Relaxed surfaces of SnNi2Zn3Cu2 (P63/mmc)

Miller indices refer to the conventional cell with roughly a = 4.1 Å, c = 15.2 Å. A slab's termination, or an adsorbate's site, needn't be the most stable one. Unless it was free, the lattice is the bulk crystal's, which may come from another functional.

A (0001) slab (8 Cu, 8 Ni, 4 Sn and 12 Zn atoms), relaxed in RPBE:
32
Lattice="4.1706 0 0 0 7.2237 0 0 0 29.5987" pbc="T T F"
Sn 2.085 1.192 7.429
Ni 0 7.221 8.525
Ni 2.085 3.548 8.638
Zn 2.085 6.022 9.129
Zn 0 2.35 9.244
Cu 0 4.79 9.613
Cu 2.085 1.197 10.281
Zn 2.085 3.726 11.021
Zn 0 7.096 10.982
Cu 0 2.349 11.924
Cu 2.085 6.104 12.104
Zn 0 4.804 12.613
Zn 2.085 1.266 12.877
Ni 2.085 3.692 13.504
Ni 0 7.213 13.497
Sn 0 2.443 14.743
Sn 2.085 6.055 14.855
Ni 0 0.08 16.095
Ni 2.085 3.601 16.102
Zn 0 4.878 16.722
Zn 2.085 1.193 16.985
Cu 0 2.492 17.494
Cu 2.085 5.96 17.675
Zn 0 0.115 18.578
Zn 2.085 3.485 18.617
Cu 0 4.809 19.317
Cu 2.085 1.179 19.985
Zn 2.085 5.962 20.354
Zn 0 2.41 20.47
Ni 0 7.16 20.96
Ni 2.085 3.609 21.074
Sn 0 4.804 22.17

A (0001) slab with H added as an adsorbate (16 Cu, 1 H, 16 Ni, 8 Sn and 24 Zn atoms), relaxed in RPBE with the first 50 atoms held:
65
Lattice="4.1706 7.2237 0 -4.1706 7.2237 0 0 0 29.5987" pbc="T T F"
Sn -2.085 8.416 6.179
Sn 2.085 8.416 6.179
Ni 0 7.221 7.275
Ni 0 14.445 7.275
Ni -2.085 10.772 7.388
Ni 2.085 10.772 7.388
Zn -2.085 6.022 7.879
Zn 2.085 6.022 7.879
Zn 0 2.35 7.994
Zn 0 9.574 7.994
Cu 0 4.79 8.363
Cu 0 12.014 8.363
Cu -2.085 8.421 9.031
Cu 2.085 8.421 9.031
Zn 0 7.096 9.732
Zn 0 14.32 9.732
Zn -2.085 3.726 9.771
Zn 2.085 3.726 9.771
Cu 0 2.349 10.674
Cu 0 9.572 10.674
Cu -2.085 6.104 10.854
Cu 2.085 6.104 10.854
Zn 0 4.804 11.363
Zn 0 12.028 11.363
Zn -2.085 8.49 11.627
Zn 2.085 8.49 11.627
Ni 0 7.213 12.247
Ni 0 14.437 12.247
Ni -2.085 3.692 12.254
Ni 2.085 3.692 12.254
Sn 0 2.443 13.493
Sn 0 9.667 13.493
Sn -2.085 6.055 13.605
Sn 2.085 6.055 13.605
Ni 0 0.08 14.845
Ni 0 7.304 14.845
Ni -2.085 10.825 14.852
Ni 2.085 10.825 14.852
Zn 0 4.878 15.472
Zn 0 12.102 15.472
Zn -2.085 8.416 15.735
Zn 2.085 8.416 15.735
Cu 0 2.492 16.244
Cu 0 9.716 16.244
Cu -2.085 5.96 16.425
Cu 2.085 5.96 16.425
Zn 0 0.115 17.328
Zn 0 7.338 17.328
Zn -2.085 10.708 17.367
Zn 2.085 10.708 17.367
Cu 0 4.786 18.031
Cu -0.001 12.047 18.104
Cu -2.109 8.393 18.728
Cu 2.108 8.393 18.731
Zn -2.069 5.951 19.087
Zn 2.069 5.952 19.089
Zn -0.001 9.624 19.078
Zn -0.001 2.385 19.274
Ni -0.001 7.175 19.711
Ni -2.064 10.835 19.828
Ni 2.063 10.838 19.83
Ni 0.002 14.318 19.764
Sn 0.001 4.814 20.884
Sn -0.002 11.952 21.028
H -0.024 14.003 21.3

A (0001) slab with H added as an adsorbate (16 Cu, 1 H, 16 Ni, 8 Sn and 24 Zn atoms), relaxed in RPBE with the first 50 atoms held:
65
Lattice="4.1706 7.2237 0 -4.1706 7.2237 0 0 0 29.5987" pbc="T T F"
Sn -2.085 8.416 6.179
Sn 2.085 8.416 6.179
Ni 0 7.221 7.275
Ni 0 14.445 7.275
Ni -2.085 10.772 7.388
Ni 2.085 10.772 7.388
Zn -2.085 6.022 7.879
Zn 2.085 6.022 7.879
Zn 0 2.35 7.994
Zn 0 9.574 7.994
Cu 0 4.79 8.363
Cu 0 12.014 8.363
Cu -2.085 8.421 9.031
Cu 2.085 8.421 9.031
Zn 0 7.096 9.732
Zn 0 14.32 9.732
Zn -2.085 3.726 9.771
Zn 2.085 3.726 9.771
Cu 0 2.349 10.674
Cu 0 9.572 10.674
Cu -2.085 6.104 10.854
Cu 2.085 6.104 10.854
Zn 0 4.804 11.363
Zn 0 12.028 11.363
Zn -2.085 8.49 11.627
Zn 2.085 8.49 11.627
Ni 0 7.213 12.247
Ni 0 14.437 12.247
Ni -2.085 3.692 12.254
Ni 2.085 3.692 12.254
Sn 0 2.443 13.493
Sn 0 9.667 13.493
Sn -2.085 6.055 13.605
Sn 2.085 6.055 13.605
Ni 0 0.08 14.845
Ni 0 7.304 14.845
Ni -2.085 10.825 14.852
Ni 2.085 10.825 14.852
Zn 0 4.878 15.472
Zn 0 12.102 15.472
Zn -2.085 8.416 15.735
Zn 2.085 8.416 15.735
Cu 0 2.492 16.244
Cu 0 9.716 16.244
Cu -2.085 5.96 16.425
Cu 2.085 5.96 16.425
Zn 0 0.115 17.328
Zn 0 7.338 17.328
Zn -2.085 10.708 17.367
Zn 2.085 10.708 17.367
Cu 0.014 4.829 18.066
Cu 0.032 12.065 18.088
Cu 2.093 8.464 18.735
Zn 2.119 6.018 19.041
Zn -2.061 6.138 19.014
Zn 0.088 2.405 19.077
Zn -0.109 9.612 19.108
Ni 0.071 7.196 19.734
Ni -2.086 3.668 19.767
Ni 2.077 3.725 19.849
Ni -0.017 14.41 19.814
Cu -2.09 8.442 20.168
Sn -0.059 4.855 20.899
Sn 0.045 12.015 20.925
H -3.331 7.676 21.042

A (0001) slab (16 Cu, 16 Ni, 8 Sn and 24 Zn atoms), relaxed in RPBE with the first 50 atoms held:
64
Lattice="4.1706 7.2237 0 -4.1706 7.2237 0 0 0 29.5987" pbc="T T F"
Sn -2.085 8.416 6.179
Sn 2.085 8.416 6.179
Ni 0 7.221 7.275
Ni 0 14.445 7.275
Ni -2.085 10.772 7.388
Ni 2.085 10.772 7.388
Zn -2.085 6.022 7.879
Zn 2.085 6.022 7.879
Zn 0 2.35 7.994
Zn 0 9.574 7.994
Cu 0 4.79 8.363
Cu 0 12.014 8.363
Cu -2.085 8.421 9.031
Cu 2.085 8.421 9.031
Zn 0 7.096 9.732
Zn 0 14.32 9.732
Zn -2.085 3.726 9.771
Zn 2.085 3.726 9.771
Cu 0 2.349 10.674
Cu 0 9.572 10.674
Cu -2.085 6.104 10.854
Cu 2.085 6.104 10.854
Zn 0 4.804 11.363
Zn 0 12.028 11.363
Zn -2.085 8.49 11.627
Zn 2.085 8.49 11.627
Ni 0 7.213 12.247
Ni 0 14.437 12.247
Ni -2.085 3.692 12.254
Ni 2.085 3.692 12.254
Sn 0 2.443 13.493
Sn 0 9.667 13.493
Sn -2.085 6.055 13.605
Sn 2.085 6.055 13.605
Ni 0 0.08 14.845
Ni 0 7.304 14.845
Ni -2.085 10.825 14.852
Ni 2.085 10.825 14.852
Zn 0 4.878 15.472
Zn 0 12.102 15.472
Zn -2.085 8.416 15.735
Zn 2.085 8.416 15.735
Cu 0 2.492 16.244
Cu 0 9.716 16.244
Cu -2.085 5.96 16.425
Cu 2.085 5.96 16.425
Zn 0 0.115 17.328
Zn 0 7.338 17.328
Zn -2.085 10.708 17.367
Zn 2.085 10.708 17.367
Cu -0.01 4.822 18.065
Cu 0.013 12.046 18.066
Cu 2.086 8.436 18.729
Zn -2.082 6.099 19.049
Zn 0.069 2.407 19.104
Zn 2.088 5.986 19.058
Zn -0.068 9.631 19.106
Ni 0.048 7.186 19.735
Ni 4.128 7.185 19.735
Ni -2.084 3.641 19.78
Ni 2.085 3.69 19.859
Cu -2.084 8.431 20.003
Sn -0.046 4.823 20.91
Sn 0.049 12.047 20.91

A (11-20) slab (16 Cu, 16 Ni, 8 Sn and 24 Zn atoms), relaxed in RPBE:
64
Lattice="7.2237 0 0 0 15.3187 0 0 0 20.5359" pbc="T T F"
Zn 0 0 6.823
Zn 0 7.659 6.823
Zn 5.006 1.535 6.957
Zn 5.006 6.124 6.957
Zn 2.218 9.194 6.957
Zn 2.218 13.784 6.957
Cu 2.46 1.071 7.109
Cu 2.46 6.588 7.109
Cu 4.764 8.73 7.109
Cu 4.764 14.248 7.109
Sn 2.412 3.83 7.174
Sn 4.812 11.489 7.174
Ni 0.168 2.466 7.352
Ni 0.168 5.193 7.352
Ni 7.056 10.126 7.352
Ni 7.056 12.852 7.352
Ni 3.841 2.517 9.044
Ni 3.841 5.143 9.044
Ni 3.383 10.176 9.044
Ni 3.383 12.802 9.044
Cu 6.205 0.938 9.121
Cu 6.205 6.721 9.121
Cu 1.019 8.597 9.121
Cu 1.019 14.381 9.121
Zn 3.612 0 9.192
Zn 3.612 7.659 9.192
Sn 6.237 3.83 9.313
Sn 0.987 11.489 9.313
Zn 1.399 1.722 9.357
Zn 1.399 5.938 9.357
Zn 5.825 9.381 9.357
Zn 5.825 13.597 9.357
Zn 5.01 1.722 11.179
Sn 2.625 3.83 11.222
Zn 5.01 5.938 11.179
Zn 2.213 9.381 11.179
Sn 4.599 11.489 11.222
Zn 2.213 13.597 11.179
Zn 0 0 11.344
Zn 0 7.659 11.344
Cu 2.593 0.938 11.415
Cu 2.593 6.721 11.415
Cu 4.631 8.597 11.415
Cu 4.631 14.381 11.415
Ni 0.229 2.517 11.492
Ni 0.229 5.143 11.492
Ni 6.995 10.176 11.492
Ni 6.995 12.802 11.492
Ni 3.78 2.466 13.184
Ni 3.78 5.193 13.184
Ni 3.444 10.126 13.184
Ni 3.444 12.852 13.184
Cu 6.072 1.071 13.427
Sn 6.024 3.83 13.362
Cu 6.072 6.588 13.427
Cu 1.152 8.73 13.427
Sn 1.2 11.489 13.362
Cu 1.152 14.248 13.427
Zn 1.394 1.535 13.579
Zn 1.394 6.124 13.579
Zn 5.83 9.194 13.579
Zn 5.83 13.784 13.579
Zn 3.612 0 13.713
Zn 3.612 7.659 13.713

A (11-20) slab with H added as an adsorbate (16 Cu, 1 H, 16 Ni, 8 Sn and 24 Zn atoms), relaxed in RPBE with the first 32 atoms held:
65
Lattice="7.2237 0 0 0 15.3187 0 0 0 20.5359" pbc="T T F"
Zn 0 0 5.573
Zn 0 7.659 5.573
Zn 5.006 1.535 5.707
Zn 5.006 6.124 5.707
Zn 2.218 9.194 5.707
Zn 2.218 13.784 5.707
Cu 2.46 1.071 5.859
Sn 2.412 3.83 5.924
Cu 2.46 6.588 5.859
Cu 4.764 8.73 5.859
Sn 4.812 11.489 5.924
Cu 4.764 14.248 5.859
Ni 0.168 2.466 6.102
Ni 0.168 5.193 6.102
Ni 7.056 10.126 6.102
Ni 7.056 12.852 6.102
Ni 3.841 2.517 7.794
Ni 3.841 5.143 7.794
Ni 3.383 10.176 7.794
Ni 3.383 12.802 7.794
Zn 3.612 0 7.942
Cu 6.205 0.938 7.871
Cu 6.205 6.721 7.871
Zn 3.612 7.659 7.942
Cu 1.019 8.597 7.871
Cu 1.019 14.381 7.871
Zn 1.399 1.722 8.107
Sn 6.237 3.83 8.063
Zn 1.399 5.938 8.107
Zn 5.825 9.381 8.107
Sn 0.987 11.489 8.063
Zn 5.825 13.597 8.107
Sn 2.62 3.828 9.947
Zn 2.217 9.365 9.925
Zn 2.216 13.61 9.925
Zn 5.001 1.744 9.954
Zn 5.002 5.912 9.954
Sn 4.601 11.488 9.98
Zn 0 0.002 10.086
Zn 0.002 7.655 10.087
Cu 4.629 14.376 10.15
Cu 2.602 0.956 10.172
Ni 0.233 2.512 10.214
Ni 0.233 5.145 10.215
Cu 2.604 6.699 10.171
Cu 4.631 8.598 10.15
Ni 6.998 10.172 10.241
Ni 6.998 12.803 10.241
Ni 3.44 10.112 11.929
Ni 3.44 12.863 11.93
Ni 3.762 2.525 12.018
Ni 3.762 5.132 12.018
Sn 6.092 3.828 12.112
Sn 1.204 11.488 12.105
Cu 6.073 1.085 12.175
Cu 6.073 6.572 12.174
Cu 1.16 8.707 12.163
Cu 1.16 14.271 12.163
Zn 1.394 1.564 12.334
Zn 1.395 6.094 12.334
Zn 5.834 9.177 12.314
Zn 5.833 13.799 12.313
Zn 3.627 0.025 12.442
Zn 3.627 7.632 12.442
H 3.08 3.828 12.739

A (11-20) slab with H added as an adsorbate (16 Cu, 1 H, 16 Ni, 8 Sn and 24 Zn atoms), relaxed in RPBE with the first 32 atoms held:
65
Lattice="7.2237 0 0 0 15.3187 0 0 0 20.5359" pbc="T T F"
Zn 0 0 5.573
Zn 0 7.659 5.573
Zn 5.006 1.535 5.707
Zn 5.006 6.124 5.707
Zn 2.218 9.194 5.707
Zn 2.218 13.784 5.707
Cu 2.46 1.071 5.859
Sn 2.412 3.83 5.924
Cu 2.46 6.588 5.859
Cu 4.764 8.73 5.859
Sn 4.812 11.489 5.924
Cu 4.764 14.248 5.859
Ni 0.168 2.466 6.102
Ni 0.168 5.193 6.102
Ni 7.056 10.126 6.102
Ni 7.056 12.852 6.102
Ni 3.841 2.517 7.794
Ni 3.841 5.143 7.794
Ni 3.383 10.176 7.794
Ni 3.383 12.802 7.794
Zn 3.612 0 7.942
Cu 6.205 0.938 7.871
Cu 6.205 6.721 7.871
Zn 3.612 7.659 7.942
Cu 1.019 8.597 7.871
Cu 1.019 14.381 7.871
Zn 1.399 1.722 8.107
Sn 6.237 3.83 8.063
Zn 1.399 5.938 8.107
Zn 5.825 9.381 8.107
Sn 0.987 11.489 8.063
Zn 5.825 13.597 8.107
Zn 5.02 1.733 9.934
Zn 5.005 5.96 9.932
Zn 2.195 9.39 9.928
Zn 2.22 13.6 9.923
Sn 2.618 3.837 9.97
Sn 4.6 11.539 10.045
Zn 0.021 0.012 10.088
Zn 7.208 7.665 10.078
Cu 2.608 0.938 10.162
Ni 0.213 2.529 10.223
Ni 0.225 5.155 10.231
Cu 2.581 6.732 10.166
Cu 4.611 8.639 10.152
Ni 6.967 10.175 10.222
Ni 7.033 12.819 10.242
Cu 4.628 14.392 10.15
Ni 3.803 2.507 11.936
Ni 3.792 5.19 11.933
Ni 3.415 10.128 11.94
Ni 3.371 12.918 12.025
Sn 6.049 3.847 12.12
Sn 1.157 11.437 12.087
Cu 6.137 1.075 12.18
Cu 6.095 6.606 12.177
Cu 1.134 8.68 12.167
Cu 1.117 14.264 12.188
Zn 1.428 1.636 12.304
Zn 1.408 6.087 12.333
Zn 5.818 9.198 12.323
Zn 5.835 13.779 12.303
Zn 3.616 7.658 12.446
Zn 3.706 0.1 12.453
H 2.642 13.967 13.067

A (11-20) slab with H added as an adsorbate (16 Cu, 1 H, 16 Ni, 8 Sn and 24 Zn atoms), relaxed in RPBE with the first 32 atoms held:
65
Lattice="7.2237 0 0 0 15.3187 0 0 0 20.5359" pbc="T T F"
Zn 0 0 5.573
Zn 0 7.659 5.573
Zn 5.006 1.535 5.707
Zn 5.006 6.124 5.707
Zn 2.218 9.194 5.707
Zn 2.218 13.784 5.707
Cu 2.46 1.071 5.859
Sn 2.412 3.83 5.924
Cu 2.46 6.588 5.859
Cu 4.764 8.73 5.859
Sn 4.812 11.489 5.924
Cu 4.764 14.248 5.859
Ni 0.168 2.466 6.102
Ni 0.168 5.193 6.102
Ni 7.056 10.126 6.102
Ni 7.056 12.852 6.102
Ni 3.841 2.517 7.794
Ni 3.841 5.143 7.794
Ni 3.383 10.176 7.794
Ni 3.383 12.802 7.794
Zn 3.612 0 7.942
Cu 6.205 0.938 7.871
Cu 6.205 6.721 7.871
Zn 3.612 7.659 7.942
Cu 1.019 8.597 7.871
Cu 1.019 14.381 7.871
Zn 1.399 1.722 8.107
Sn 6.237 3.83 8.063
Zn 1.399 5.938 8.107
Zn 5.825 9.381 8.107
Sn 0.987 11.489 8.063
Zn 5.825 13.597 8.107
Zn 5.006 1.707 9.934
Zn 5.014 5.904 9.919
Zn 2.21 13.576 9.941
Sn 2.62 3.823 9.976
Zn 2.267 9.38 9.962
Sn 4.588 11.467 9.957
Zn 7.219 0.001 10.096
Cu 2.596 6.701 10.147
Zn 0.029 7.659 10.059
Cu 2.59 0.932 10.163
Ni 0.23 5.142 10.229
Cu 4.689 8.531 10.2
Ni 7.009 10.169 10.183
Ni 6.976 12.8 10.245
Cu 4.617 14.344 10.158
Ni 0.218 2.521 10.254
Ni 3.8 2.492 11.935
Ni 3.766 5.22 11.933
Ni 3.45 10.177 12.044
Ni 3.461 12.845 11.966
Sn 6.026 3.909 12.121
Cu 6.023 6.764 12.119
Sn 1.178 11.493 12.091
Cu 6.091 1.129 12.182
Cu 1.088 8.759 12.166
Cu 1.182 14.265 12.175
Zn 1.42 1.559 12.328
Zn 1.336 6.141 12.304
Zn 5.853 13.836 12.318
Zn 3.527 7.684 12.445
Zn 5.805 9.391 12.376
Zn 3.636 0.017 12.451
H 4.627 10.653 12.991
